Relaxed surfaces of La2Pd2In (P4/mbm)

Miller indices refer to the conventional cell with roughly a = 8.0 Å, c = 3.9 Å. A slab's termination, or an adsorbate's site, needn't be the most stable one. Unless it was free, the lattice is the bulk crystal's, which may come from another functional.

A (001) slab (4 In, 8 La and 8 Pd atoms), relaxed in r2SCAN with the first 10 atoms held:
20
Lattice="7.9237 0 0 0 7.9237 0 0 0 21.5786" pbc="T T F"
La 2.552 1.41 6.778
La 6.514 2.552 6.778
La 1.41 5.372 6.778
La 5.372 6.514 6.778
In 0 0 8.55
Pd 4.973 1.011 8.55
Pd 1.011 2.951 8.55
In 3.962 3.962 8.55
Pd 6.913 4.973 8.55
Pd 2.951 6.913 8.55
La 2.589 1.373 10.653
La 6.551 2.589 10.653
La 1.373 5.335 10.653
La 5.335 6.551 10.653
Pd 5.02 1.058 12.448
Pd 1.058 2.904 12.448
Pd 6.866 5.02 12.448
Pd 2.904 6.866 12.448
In 0 0 12.494
In 3.962 3.962 12.494

A (001) slab (4 In, 8 La and 8 Pd atoms), relaxed in r2SCAN with the first 10 atoms held:
20
Lattice="7.9237 0 0 0 7.9237 0 0 0 21.5786" pbc="T T F"
In 0 0 6.676
Pd 4.996 1.034 6.748
Pd 1.034 2.928 6.748
In 3.962 3.962 6.676
Pd 6.89 4.996 6.748
Pd 2.928 6.89 6.748
La 2.561 1.401 8.55
La 6.523 2.561 8.55
La 1.401 5.363 8.55
La 5.363 6.523 8.55
In 0 0 10.562
In 3.962 3.962 10.562
Pd 4.965 1.003 10.716
Pd 1.003 2.959 10.716
Pd 6.921 4.965 10.716
Pd 2.959 6.921 10.716
La 2.547 1.415 12.41
La 6.509 2.547 12.41
La 1.415 5.377 12.41
La 5.377 6.509 12.41

A (001) slab with S added as an adsorbate (4 In, 8 La, 8 Pd and 1 S atoms), relaxed in r2SCAN with the first 10 atoms held:
21
Lattice="7.9237 0 0 0 7.9237 0 0 0 21.5786" pbc="T T F"
In 0 0 6.676
Pd 4.996 1.034 6.748
Pd 1.034 2.928 6.748
In 3.962 3.962 6.676
Pd 6.89 4.996 6.748
Pd 2.928 6.89 6.748
La 2.561 1.401 8.55
La 6.523 2.561 8.55
La 1.401 5.363 8.55
La 5.363 6.523 8.55
Pd 1.01 2.953 10.562
In 3.963 3.95 10.579
In 0.011 7.923 10.579
Pd 4.967 0.992 10.681
Pd 6.925 4.961 10.719
Pd 2.97 6.918 10.681
La 5.357 6.527 12.348
La 2.47 1.493 12.471
La 6.567 2.546 12.472
La 1.415 5.319 12.471
S 0.847 3.115 14.145
